Relaxed structures from a DFT study of Hf at the Σ5 (310)[001] symmetric tilt grain boundary in fcc Cu

They can include metastable forms and reference structures, such as a clean host or a free molecule. Learned potentials proposed many of the starting structures, and made any amorphous part.

A periodic cell (Cu159Hf), relaxed in r2SCAN with the first 24 atoms held:
160
Lattice="7.1513 5.6536 0 -7.1513 5.6536 0 0 0 23.2678" pbc="T T T"
Cu 0.894 0.896 0
Cu -4.469 4.713 0
Cu -0.894 4.713 0
Cu 2.682 4.714 0
Cu -2.682 6.549 0
Cu 0.894 6.549 0
Cu 4.47 6.549 0
Cu -0.894 10.367 0
Cu -2.681 3.13 1.147
Cu 0.894 3.131 1.147
Cu -2.682 8.784 1.147
Cu 0.894 8.784 1.147
Cu -0.894 1.404 1.563
Cu -4.469 7.059 1.563
Cu -0.894 7.058 1.563
Cu 2.682 7.058 1.563
Cu -0.894 1.404 21.704
Cu -4.469 7.059 21.704
Cu -0.894 7.058 21.704
Cu 2.682 7.058 21.704
Cu -2.681 3.13 22.12
Cu 0.894 3.131 22.12
Cu -2.682 8.784 22.12
Cu 0.894 8.784 22.12
Cu -6.256 5.357 2.093
Cu -2.682 5.357 2.095
Cu 0.893 5.356 2.094
Cu 4.469 5.357 2.093
Cu -4.468 3.697 2.699
Cu -0.894 3.697 2.699
Cu 2.68 3.696 2.7
Cu -0.891 9.35 2.698
Cu 0.894 1.955 3.285
Cu -2.682 7.608 3.287
Cu 0.894 7.608 3.285
Cu 4.47 7.608 3.283
Cu -4.467 5.932 3.822
Cu -0.895 5.932 3.822
Cu 2.681 5.933 3.819
Cu 6.26 5.932 3.819
Cu -2.681 4.239 4.382
Cu 0.891 4.242 4.381
Cu 4.47 4.24 4.367
Cu 0.899 9.895 4.381
Cu -0.895 2.543 4.961
Cu 2.681 2.54 4.962
Cu -0.891 8.195 4.961
Cu 2.687 8.197 4.96
Cu 0.896 0.841 5.526
Cu -2.68 6.492 5.531
Cu 0.894 6.495 5.524
Cu 4.471 6.493 5.523
Cu -4.46 4.808 6.086
Cu -0.899 4.808 6.086
Cu 2.692 4.803 6.068
Cu -0.899 10.457 6.068
Cu 0.89 3.108 6.641
Cu -2.68 8.758 6.633
Cu 0.901 8.761 6.639
Cu -2.68 3.108 6.652
Cu -0.901 1.401 7.217
Cu -4.461 7.064 7.227
Cu -0.896 7.063 7.226
Cu 2.696 7.056 7.217
Cu -6.257 5.368 7.765
Cu -2.679 5.377 7.811
Cu 0.9 5.369 7.764
Cu 4.472 5.354 7.79
Cu -4.455 3.687 8.332
Cu -0.902 3.688 8.333
Cu 2.687 3.698 8.312
Cu -0.891 9.35 8.31
Cu 0.881 1.948 8.878
Cu -2.677 7.64 8.928
Cu 0.914 7.604 8.878
Cu 4.473 7.59 8.914
Cu 2.694 5.931 9.505
Cu 6.251 5.926 9.504
Cu -4.47 5.961 9.525
Cu -0.883 5.963 9.524
Cu 0.878 4.272 9.998
Cu 0.918 9.928 9.999
Cu -2.676 4.217 10.079
Cu 4.472 4.232 10.116
Cu -0.871 2.477 10.477
Cu 2.593 2.579 10.465
Cu 2.667 8.135 10.478
Cu -0.798 8.238 10.464
Cu 0.963 0.941 11.635
Cu -4.522 4.667 11.632
Cu -0.829 4.662 11.63
Cu 2.624 4.788 11.632
Hf -2.675 6.645 11.634
Cu 0.831 6.596 11.627
Cu 4.471 6.575 11.629
Cu -0.829 10.444 11.634
Cu -0.868 2.476 12.788
Cu 2.597 2.584 12.804
Cu 2.667 8.131 12.788
Cu -0.796 8.237 12.803
Cu 4.475 4.233 13.15
Cu -2.676 4.214 13.18
Cu 0.879 4.273 13.267
Cu 0.921 9.927 13.264
Cu -4.469 5.961 13.741
Cu -0.887 5.96 13.737
Cu 2.696 5.926 13.762
Cu 6.255 5.926 13.764
Cu -2.676 7.643 14.339
Cu 4.475 7.589 14.349
Cu 0.884 1.949 14.388
Cu 0.915 7.602 14.387
Cu -4.452 3.686 14.932
Cu -0.902 3.688 14.932
Cu 2.688 3.697 14.958
Cu -0.89 9.351 14.956
Cu -6.254 5.368 15.501
Cu -2.677 5.377 15.453
Cu 0.9 5.368 15.5
Cu 4.475 5.354 15.475
Cu -0.9 1.403 16.048
Cu -4.461 7.063 16.039
Cu -0.895 7.061 16.038
Cu 2.697 7.056 16.047
Cu -2.678 3.109 16.614
Cu 0.893 3.108 16.627
Cu -2.678 8.758 16.633
Cu 0.903 8.762 16.625
Cu -4.459 4.807 17.18
Cu -0.899 4.807 17.18
Cu 2.692 4.804 17.199
Cu -0.898 10.458 17.199
Cu 0.897 0.841 17.74
Cu -2.679 6.492 17.734
Cu 0.897 6.495 17.74
Cu 4.473 6.493 17.743
Cu -0.895 2.543 18.306
Cu 2.683 2.539 18.304
Cu -0.891 8.193 18.304
Cu 2.687 8.196 18.306
Cu -2.68 4.24 18.885
Cu 0.892 4.242 18.886
Cu 4.472 4.24 18.899
Cu 0.9 9.895 18.884
Cu -4.467 5.93 19.445
Cu -0.894 5.932 19.445
Cu 2.682 5.933 19.448
Cu 6.26 5.933 19.448
Cu 0.895 1.955 19.982
Cu -2.68 7.608 19.979
Cu 0.895 7.609 19.981
Cu 4.471 7.609 19.983
Cu -4.469 3.696 20.569
Cu -0.895 3.697 20.569
Cu 2.68 3.696 20.567
Cu -0.891 9.349 20.567
Cu -6.256 5.357 21.173
Cu -2.681 5.357 21.172
Cu 0.895 5.357 21.173
Cu 4.471 5.358 21.174

A periodic cell (Cu159Hf), relaxed in r2SCAN with the first 24 atoms held:
160
Lattice="7.1513 5.6536 0 -7.1513 5.6536 0 0 0 23.2678" pbc="T T T"
Cu 0.894 0.896 0
Cu -4.469 4.713 0
Cu -0.894 4.713 0
Cu 2.682 4.714 0
Cu -2.682 6.549 0
Cu 0.894 6.549 0
Cu 4.47 6.549 0
Cu -0.894 10.367 0
Cu -2.681 3.13 1.147
Cu 0.894 3.131 1.147
Cu -2.682 8.784 1.147
Cu 0.894 8.784 1.147
Cu -0.894 1.404 1.563
Cu -4.469 7.059 1.563
Cu -0.894 7.058 1.563
Cu 2.682 7.058 1.563
Cu -0.894 1.404 21.704
Cu -4.469 7.059 21.704
Cu -0.894 7.058 21.704
Cu 2.682 7.058 21.704
Cu -2.681 3.13 22.12
Cu 0.894 3.131 22.12
Cu -2.682 8.784 22.12
Cu 0.894 8.784 22.12
Cu -6.258 5.326 2.084
Cu -2.681 5.325 2.084
Cu 0.895 5.327 2.084
Cu 4.469 5.325 2.087
Cu -4.469 3.641 2.695
Cu -0.892 3.642 2.695
Cu 2.683 3.64 2.696
Cu -0.894 9.294 2.696
Cu 0.896 1.879 3.269
Cu -2.681 7.53 3.267
Cu 0.893 7.534 3.269
Cu 4.469 7.531 3.257
Cu -4.469 5.836 3.806
Cu -0.891 5.835 3.808
Cu 2.68 5.834 3.808
Cu 6.26 5.835 3.806
Cu -2.68 4.121 4.362
Cu 0.897 4.123 4.364
Cu 4.471 4.118 4.364
Cu 0.894 9.778 4.361
Cu -0.901 2.405 4.923
Cu 2.689 2.405 4.934
Cu -0.897 8.059 4.934
Cu 2.692 8.058 4.923
Cu -6.258 6.334 5.493
Cu -2.681 6.332 5.493
Cu 0.896 6.334 5.495
Cu 4.471 6.327 5.48
Cu -4.464 4.613 6.059
Cu -0.895 4.612 6.06
Cu 2.693 4.616 6.063
Cu -0.9 10.27 6.062
Cu -2.681 2.89 6.619
Cu 0.891 2.908 6.592
Cu -2.68 8.562 6.634
Cu 0.902 8.562 6.59
Cu -0.906 1.205 7.148
Cu 2.701 6.86 7.15
Cu -4.457 6.852 7.154
Cu -0.902 6.853 7.155
Cu -6.259 5.1 7.718
Cu -2.679 5.08 7.726
Cu 0.901 5.099 7.718
Cu 4.472 5.122 7.761
Cu -0.896 3.39 8.344
Cu 2.69 3.412 8.35
Cu 2.688 9.047 8.345
Cu -0.894 9.068 8.347
Cu 0.902 1.716 8.793
Cu 0.894 7.368 8.79
Cu -2.677 7.313 8.883
Cu 4.471 7.356 8.931
Cu -4.476 5.586 9.286
Cu -0.881 5.581 9.284
Cu 2.645 5.677 9.316
Cu 6.3 5.68 9.315
Cu 0.969 3.942 10.215
Cu 0.822 9.6 10.213
Cu -2.681 3.927 10.275
Cu -0.81 2.157 10.482
Hf 4.478 3.916 10.468
Cu -4.555 7.645 10.457
Cu -0.796 7.639 10.455
Cu 2.6 7.809 10.479
Cu -4.513 5.124 11.568
Cu -0.839 5.121 11.567
Cu 2.544 5.312 11.632
Cu 6.406 5.315 11.631
Cu -2.676 6.886 11.891
Cu 4.473 6.9 11.88
Cu 0.948 1.315 12.066
Cu 0.852 6.967 12.069
Cu 2.727 2.997 12.615
Cu -0.927 8.651 12.611
Cu -0.904 2.906 12.698
Cu 2.706 8.561 12.696
Cu -2.675 4.567 13.138
Cu 0.877 4.562 13.22
Cu 4.476 4.672 13.175
Cu 0.923 10.217 13.218
Cu -4.438 6.283 13.726
Cu -0.914 6.284 13.726
Cu 2.672 6.297 13.802
Cu 6.279 6.297 13.801
Cu -2.675 2.267 14.328
Cu 0.922 2.291 14.346
Cu 0.879 7.945 14.345
Cu -2.674 7.952 14.284
Cu -4.45 3.963 14.911
Cu -0.903 3.964 14.912
Cu 2.697 3.974 14.898
Cu -0.899 9.626 14.896
Cu -2.676 5.637 15.433
Cu -6.236 5.635 15.461
Cu 0.885 5.636 15.462
Cu 4.475 5.641 15.482
Cu -0.887 1.659 16.049
Cu -4.45 7.311 16.016
Cu -0.903 7.311 16.017
Cu 2.685 7.312 16.049
Cu -2.677 3.328 16.608
Cu 0.903 3.331 16.604
Cu -2.677 8.982 16.593
Cu 0.894 8.985 16.604
Cu -4.46 5.005 17.165
Cu -0.897 5.005 17.165
Cu 2.682 5.005 17.164
Cu 6.263 5.006 17.163
Cu 0.906 1.019 17.722
Cu -2.679 6.67 17.718
Cu 0.889 6.672 17.723
Cu 4.472 6.675 17.741
Cu -0.889 2.701 18.306
Cu 2.687 2.698 18.296
Cu -0.895 8.352 18.297
Cu 2.68 8.355 18.305
Cu -2.68 4.371 18.879
Cu 0.895 4.371 18.874
Cu 4.472 4.372 18.869
Cu 0.895 10.026 18.874
Cu -4.467 6.037 19.435
Cu -0.895 6.037 19.435
Cu 2.68 6.037 19.433
Cu 6.262 6.037 19.433
Cu 0.898 2.041 19.974
Cu -2.68 7.694 19.972
Cu 0.893 7.694 19.974
Cu 4.472 7.696 19.978
Cu -4.471 3.765 20.58
Cu -0.892 3.765 20.579
Cu 2.683 3.763 20.575
Cu -0.894 9.417 20.576
Cu -6.256 5.393 21.167
Cu -2.68 5.394 21.167
Cu 0.896 5.393 21.165
Cu 4.471 5.393 21.162

A periodic cell (Cu160Hf), relaxed in r2SCAN with the first 24 atoms held:
161
Lattice="7.1513 5.6536 0 -7.1513 5.6536 0 0 0 23.2678" pbc="T T T"
Cu 0.894 0.896 0
Cu -4.469 4.713 0
Cu -0.894 4.713 0
Cu 2.682 4.714 0
Cu -2.682 6.549 0
Cu 0.894 6.549 0
Cu 4.47 6.549 0
Cu -0.894 10.367 0
Cu -2.681 3.13 1.147
Cu 0.894 3.131 1.147
Cu -2.682 8.784 1.147
Cu 0.894 8.784 1.147
Cu -0.894 1.404 1.563
Cu -4.469 7.059 1.563
Cu -0.894 7.058 1.563
Cu 2.682 7.058 1.563
Cu -0.894 1.404 21.704
Cu -4.469 7.059 21.704
Cu -0.894 7.058 21.704
Cu 2.682 7.058 21.704
Cu -2.681 3.13 22.12
Cu 0.894 3.131 22.12
Cu -2.682 8.784 22.12
Cu 0.894 8.784 22.12
Cu -6.259 5.333 2.084
Cu -2.681 5.334 2.085
Cu 0.889 5.331 2.076
Cu 4.47 5.331 2.076
Cu -4.469 3.655 2.689
Cu -0.9 3.655 2.686
Cu 2.68 3.65 2.686
Cu -0.889 9.307 2.688
Cu 0.886 1.893 3.263
Cu 0.898 7.543 3.25
Cu 4.464 7.546 3.258
Cu -2.678 7.552 3.264
Cu -4.471 5.856 3.799
Cu -0.891 5.853 3.804
Cu 2.68 5.852 3.785
Cu 6.251 5.853 3.803
Cu 0.886 4.146 4.34
Cu 4.471 4.151 4.34
Cu -2.687 4.142 4.364
Cu 0.898 9.796 4.362
Cu -0.92 2.435 4.918
Cu 2.675 2.433 4.921
Cu -0.859 8.086 4.912
Cu 2.673 8.078 4.92
Cu 0.885 0.718 5.472
Cu -2.678 6.374 5.466
Cu 0.917 6.361 5.48
Cu 4.44 6.37 5.479
Cu -4.473 4.638 6.048
Cu -0.888 4.643 6.048
Cu 2.667 4.66 6.03
Cu -0.893 10.293 6.047
Cu -2.663 8.602 6.534
Cu -2.734 2.951 6.637
Cu 0.871 2.957 6.566
Cu 0.941 8.588 6.654
Cu -0.947 1.246 7.116
Cu -0.837 6.898 7.116
Cu -4.478 6.862 7.157
Cu 2.678 6.93 7.207
Cu -6.255 5.156 7.641
Cu -2.685 5.18 7.633
Cu 0.909 5.129 7.734
Cu 4.439 5.111 7.668
Cu 2.675 3.421 8.287
Cu -0.971 3.445 8.38
Cu -0.825 9.045 8.362
Cu -4.469 3.608 8.609
Cu 0.845 1.792 8.695
Cu -2.659 7.476 8.674
Cu 4.478 7.396 8.868
Cu 0.916 7.374 8.951
Cu 6.173 5.556 9.2
Cu 2.735 5.607 9.293
Cu -0.868 5.673 9.253
Cu -3.184 5.503 9.927
Cu -5.791 5.497 9.956
Cu 4.381 3.905 10.225
Cu -4.428 7.56 10.35
Cu -0.774 1.795 10.498
Hf 0.897 3.893 10.459
Cu 2.752 7.576 10.54
Cu -1.115 7.668 10.499
Cu -2.529 3.41 10.846
Cu 0.862 9.028 10.908
Cu 6.311 5.043 11.533
Cu -1.095 5.247 11.605
Cu 2.825 5.245 11.644
Cu -4.446 4.905 11.778
Cu 0.841 6.745 11.936
Cu 0.996 1.156 12.064
Cu 4.599 6.823 12.073
Cu -2.83 6.858 12.112
Cu 2.659 2.941 12.592
Cu -0.805 2.89 12.651
Cu -0.898 8.445 12.718
Cu 2.695 8.372 12.762
Cu 4.535 4.482 13.2
Cu 0.887 4.576 13.194
Cu -2.659 4.438 13.304
Cu 0.875 10.089 13.266
Cu -4.477 6.185 13.843
Cu -0.925 6.19 13.824
Cu 2.719 6.163 13.841
Cu 6.315 6.179 13.767
Cu 0.922 2.225 14.345
Cu -2.631 2.17 14.379
Cu 0.894 7.803 14.367
Cu -2.7 7.863 14.372
Cu -4.467 3.86 14.95
Cu -0.864 3.877 14.946
Cu 2.692 3.882 14.913
Cu -0.887 9.515 14.952
Cu 0.9 5.55 15.505
Cu 4.504 5.542 15.483
Cu -6.251 5.555 15.494
Cu -2.681 5.553 15.512
Cu -0.866 1.578 16.053
Cu -4.469 7.244 16.076
Cu -0.891 7.23 16.074
Cu 2.695 7.229 16.067
Cu -2.668 3.256 16.628
Cu 0.909 3.263 16.632
Cu -2.68 8.914 16.637
Cu 0.9 8.908 16.63
Cu -4.468 4.939 17.194
Cu -0.889 4.941 17.195
Cu 2.694 4.942 17.181
Cu -0.883 10.593 17.196
Cu 4.485 6.614 17.739
Cu 0.9 0.962 17.752
Cu -2.682 6.617 17.754
Cu 0.901 6.616 17.756
Cu -0.886 2.649 18.318
Cu 2.685 2.654 18.332
Cu -0.891 8.304 18.324
Cu 2.689 8.302 18.318
Cu -2.679 4.329 18.891
Cu 0.9 4.334 18.892
Cu 4.474 4.332 18.894
Cu 0.898 9.982 18.895
Cu -0.892 6.004 19.449
Cu 2.689 6.003 19.445
Cu -4.469 6.003 19.452
Cu 6.262 6.003 19.451
Cu 0.896 2.016 19.988
Cu -2.678 7.668 19.989
Cu 0.899 7.668 19.988
Cu 4.474 7.667 19.983
Cu -4.467 3.744 20.584
Cu -0.893 3.745 20.583
Cu 2.683 3.748 20.589
Cu -0.893 9.4 20.587
Cu -6.254 5.383 21.175
Cu -2.68 5.382 21.173
Cu 0.896 5.383 21.173
Cu 4.472 5.383 21.177

A periodic cell (Cu160), relaxed in r2SCAN with the first 24 atoms held:
160
Lattice="7.1513 5.6536 0 -7.1513 5.6536 0 0 0 23.2678" pbc="T T T"
Cu 0.894 0.896 0
Cu -4.469 4.713 0
Cu -0.894 4.713 0
Cu 2.682 4.714 0
Cu -2.682 6.549 0
Cu 0.894 6.549 0
Cu 4.47 6.549 0
Cu -0.894 10.367 0
Cu -2.681 3.13 1.147
Cu 0.894 3.131 1.147
Cu -2.682 8.784 1.147
Cu 0.894 8.784 1.147
Cu -0.894 1.404 1.563
Cu -4.469 7.059 1.563
Cu -0.894 7.058 1.563
Cu 2.682 7.058 1.563
Cu -0.894 1.404 21.704
Cu -4.469 7.059 21.704
Cu -0.894 7.058 21.704
Cu 2.682 7.058 21.704
Cu -2.681 3.13 22.12
Cu 0.894 3.131 22.12
Cu -2.682 8.784 22.12
Cu 0.894 8.784 22.12
Cu -6.253 5.345 2.093
Cu -2.68 5.343 2.092
Cu 0.898 5.343 2.082
Cu 4.475 5.343 2.083
Cu -4.466 3.671 2.697
Cu -0.896 3.675 2.694
Cu 2.687 3.672 2.689
Cu -0.884 9.327 2.693
Cu 0.896 1.926 3.274
Cu -2.673 7.576 3.271
Cu 0.906 7.571 3.265
Cu 4.47 7.572 3.271
Cu -4.463 5.887 3.817
Cu -0.883 5.889 3.809
Cu 2.695 5.885 3.805
Cu 6.261 5.888 3.813
Cu -2.686 4.185 4.38
Cu 0.905 4.197 4.356
Cu 4.485 4.191 4.355
Cu 0.909 9.835 4.38
Cu -0.909 2.486 4.934
Cu 2.698 2.487 4.935
Cu -0.858 8.134 4.934
Cu 2.688 8.127 4.946
Cu 0.896 0.774 5.485
Cu -2.666 6.43 5.489
Cu 0.925 6.433 5.499
Cu 4.465 6.423 5.513
Cu -0.888 4.72 6.048
Cu -4.466 4.696 6.091
Cu 2.715 4.732 6.069
Cu -0.882 10.359 6.067
Cu 0.898 3.027 6.564
Cu -2.637 8.683 6.585
Cu -2.721 3.019 6.666
Cu 0.936 8.675 6.688
Cu -0.925 1.326 7.158
Cu -4.45 6.928 7.166
Cu -0.841 6.996 7.163
Cu 2.704 7.007 7.235
Cu 0.911 5.212 7.688
Cu -6.271 5.262 7.678
Cu -2.666 5.254 7.682
Cu 4.525 5.215 7.766
Cu -0.916 3.546 8.312
Cu 2.701 3.483 8.284
Cu -0.789 9.235 8.484
Cu 0.908 1.897 8.702
Cu -4.474 3.668 8.658
Cu -2.648 7.552 8.734
Cu 0.905 7.444 8.923
Cu 4.492 7.522 8.946
Cu 2.686 5.612 9.251
Cu -0.809 5.722 9.288
Cu 6.234 5.877 9.404
Cu -5.691 5.577 9.942
Cu -3.136 5.562 9.994
Cu 4.445 4.041 10.158
Cu -4.46 7.742 10.412
Cu -0.563 2.395 10.467
Cu -1.087 7.731 10.521
Cu 2.675 7.46 10.562
Cu 0.939 9.031 10.886
Cu -2.719 3.369 10.956
Cu -0.963 4.948 11.536
Cu 2.566 4.888 11.509
Cu -0.801 10.526 11.546
Cu -4.476 4.923 11.807
Cu 4.589 6.592 11.8
Cu 0.802 6.665 11.952
Cu 0.884 1.073 12.059
Cu -2.728 6.743 12.117
Cu 2.64 2.724 12.714
Cu 2.683 8.323 12.747
Cu -0.956 2.697 12.751
Cu -0.875 8.367 12.766
Cu 4.455 4.365 13.099
Cu 0.831 4.367 13.182
Cu -2.668 4.388 13.302
Cu 0.877 10.026 13.3
Cu 2.666 6.031 13.691
Cu 6.227 6.048 13.745
Cu -0.901 6.076 13.777
Cu -4.489 6.122 13.867
Cu 4.444 7.703 14.345
Cu 0.854 2.104 14.367
Cu 0.902 7.723 14.363
Cu -2.688 7.78 14.381
Cu 2.663 3.794 14.914
Cu -4.472 3.797 14.951
Cu -0.908 3.79 14.963
Cu -0.916 9.453 14.955
Cu 4.447 5.446 15.443
Cu -6.28 5.485 15.508
Cu -2.685 5.494 15.513
Cu 0.888 5.46 15.467
Cu -0.923 1.491 16.04
Cu 2.676 7.136 16.022
Cu -4.485 7.181 16.084
Cu -0.894 7.161 16.052
Cu -2.696 3.189 16.62
Cu 0.88 3.192 16.631
Cu -2.696 8.849 16.639
Cu 0.89 8.846 16.62
Cu -4.48 4.889 17.194
Cu -0.901 4.886 17.193
Cu 2.67 4.874 17.178
Cu -0.911 10.535 17.193
Cu 0.876 0.913 17.75
Cu 0.892 6.56 17.734
Cu 4.454 6.553 17.727
Cu -2.687 6.57 17.753
Cu -0.909 2.599 18.308
Cu 2.671 2.607 18.331
Cu -0.897 8.256 18.314
Cu 2.674 8.251 18.299
Cu -2.689 4.291 18.885
Cu 0.885 4.291 18.891
Cu 4.461 4.291 18.894
Cu 0.887 9.945 18.886
Cu -4.477 5.974 19.449
Cu -0.897 5.974 19.448
Cu 2.674 5.97 19.443
Cu 6.247 5.971 19.448
Cu 0.885 1.989 19.987
Cu -2.683 7.643 19.987
Cu 0.893 7.641 19.981
Cu 4.462 7.639 19.978
Cu -4.472 3.722 20.572
Cu -0.9 3.723 20.575
Cu 2.677 3.727 20.582
Cu -0.896 9.378 20.577
Cu -6.259 5.372 21.171
Cu -2.685 5.372 21.17
Cu 0.89 5.372 21.173
Cu 4.467 5.372 21.174

A periodic cell (Cu159Hf), relaxed in r2SCAN with the first 24 atoms held:
160
Lattice="7.1513 5.6536 0 -7.1513 5.6536 0 0 0 23.2678" pbc="T T T"
Cu 0.894 0.896 0
Cu -4.469 4.713 0
Cu -0.894 4.713 0
Cu 2.682 4.714 0
Cu -2.682 6.549 0
Cu 0.894 6.549 0
Cu 4.47 6.549 0
Cu -0.894 10.367 0
Cu -2.681 3.13 1.147
Cu 0.894 3.131 1.147
Cu -2.682 8.784 1.147
Cu 0.894 8.784 1.147
Cu -0.894 1.404 1.563
Cu -4.469 7.059 1.563
Cu -0.894 7.058 1.563
Cu 2.682 7.058 1.563
Cu -0.894 1.404 21.704
Cu -4.469 7.059 21.704
Cu -0.894 7.058 21.704
Cu 2.682 7.058 21.704
Cu -2.681 3.13 22.12
Cu 0.894 3.131 22.12
Cu -2.682 8.784 22.12
Cu 0.894 8.784 22.12
Cu -6.25 5.36 2.09
Cu -2.676 5.356 2.096
Cu 0.888 5.357 2.095
Cu 4.463 5.36 2.089
Cu -4.461 3.697 2.696
Cu -0.894 3.689 2.707
Cu 2.675 3.699 2.695
Cu -0.893 9.364 2.671
Cu 0.892 1.953 3.284
Cu -2.683 7.612 3.28
Cu 0.895 7.613 3.28
Cu 4.472 7.606 3.284
Cu -4.461 5.931 3.818
Cu -0.892 5.929 3.823
Cu 2.676 5.932 3.816
Cu 6.259 5.938 3.814
Cu -2.672 4.234 4.389
Cu 0.886 4.235 4.389
Cu 4.47 4.249 4.354
Cu 0.896 9.901 4.355
Cu -0.892 8.215 4.922
Cu -0.892 2.529 4.976
Cu 2.676 2.542 4.953
Cu 2.69 8.195 4.954
Cu 0.906 0.837 5.527
Cu -2.677 6.5 5.513
Cu 0.892 6.501 5.513
Cu 4.461 6.491 5.527
Cu -4.461 4.8 6.063
Cu -0.891 4.793 6.099
Cu 2.678 4.802 6.06
Cu -0.891 10.47 6.056
Cu -2.692 8.796 6.602
Cu 0.908 8.794 6.604
Cu -2.682 3.082 6.665
Cu 0.898 3.082 6.666
Cu -0.89 1.374 7.234
Cu -4.448 7.067 7.22
Cu -0.891 7.102 7.163
Cu 2.665 7.068 7.223
Cu -6.214 5.377 7.784
Cu -2.675 5.363 7.764
Cu 0.892 5.365 7.762
Cu 4.432 5.381 7.783
Cu -0.888 3.613 8.343
Cu -4.433 3.715 8.344
Cu 2.654 3.717 8.343
Cu -0.892 9.4 8.29
Cu -2.675 7.736 8.833
Cu 0.89 7.74 8.84
Cu 0.959 1.905 8.962
Cu 4.413 7.561 8.963
Cu -4.324 5.954 9.548
Cu 2.54 5.958 9.548
Cu 6.262 5.952 9.482
Hf -0.89 5.98 9.655
Cu -2.71 4.105 10.146
Cu 0.933 4.103 10.144
Cu 4.444 4.372 10.065
Cu 0.922 10.017 10.067
Cu -0.889 2.463 10.503
Cu 2.834 2.51 10.515
Cu 2.542 8.165 10.517
Cu -0.902 8.411 10.502
Cu 0.989 0.982 11.581
Cu 4.385 6.639 11.589
Cu -4.451 4.762 11.666
Cu 2.67 4.767 11.667
Cu -0.89 10.596 11.668
Cu -0.886 4.604 11.779
Cu -2.646 6.554 11.816
Cu 0.866 6.563 11.812
Cu -0.885 2.399 12.813
Cu 2.684 2.519 12.811
Cu -0.891 8.198 12.783
Cu 2.689 8.171 12.812
Cu 4.478 4.254 13.205
Cu 0.894 9.904 13.206
Cu -2.699 4.214 13.259
Cu 0.922 4.215 13.263
Cu -4.47 5.942 13.776
Cu 2.69 5.942 13.778
Cu 6.262 5.903 13.847
Cu -0.891 5.953 13.766
Cu 0.905 1.936 14.382
Cu -2.676 7.61 14.368
Cu 0.896 7.609 14.368
Cu 4.471 7.59 14.378
Cu -0.89 3.678 14.931
Cu -4.475 3.684 14.957
Cu 2.697 3.684 14.958
Cu -0.89 9.322 14.951
Cu -6.247 5.355 15.502
Cu -2.677 5.365 15.488
Cu 0.896 5.366 15.49
Cu 4.467 5.356 15.502
Cu -0.89 1.405 16.069
Cu -4.463 7.055 16.059
Cu -0.892 7.052 16.052
Cu 2.681 7.056 16.059
Cu -2.679 3.102 16.628
Cu 0.896 3.103 16.629
Cu -2.677 8.752 16.635
Cu 0.895 8.752 16.634
Cu -4.464 4.801 17.199
Cu -0.893 4.797 17.189
Cu 2.68 4.8 17.2
Cu -0.891 10.452 17.197
Cu -2.678 6.487 17.747
Cu 0.894 6.487 17.748
Cu 0.899 0.837 17.751
Cu 4.469 6.49 17.75
Cu -0.893 2.539 18.315
Cu 2.684 2.537 18.314
Cu -0.891 8.188 18.312
Cu 2.682 8.191 18.314
Cu -2.681 4.236 18.892
Cu 0.893 4.236 18.891
Cu 4.472 4.238 18.892
Cu 0.896 9.892 18.892
Cu 6.258 5.929 19.449
Cu -4.468 5.929 19.453
Cu -0.893 5.927 19.451
Cu 2.682 5.929 19.452
Cu 0.894 1.953 19.986
Cu -2.68 7.607 19.985
Cu 0.895 7.607 19.986
Cu 4.47 7.607 19.986
Cu -4.47 3.696 20.572
Cu -0.894 3.695 20.572
Cu 2.682 3.696 20.571
Cu -0.893 9.349 20.569
Cu -6.257 5.357 21.174
Cu -2.68 5.356 21.175
Cu 0.895 5.357 21.174
Cu 4.471 5.357 21.174
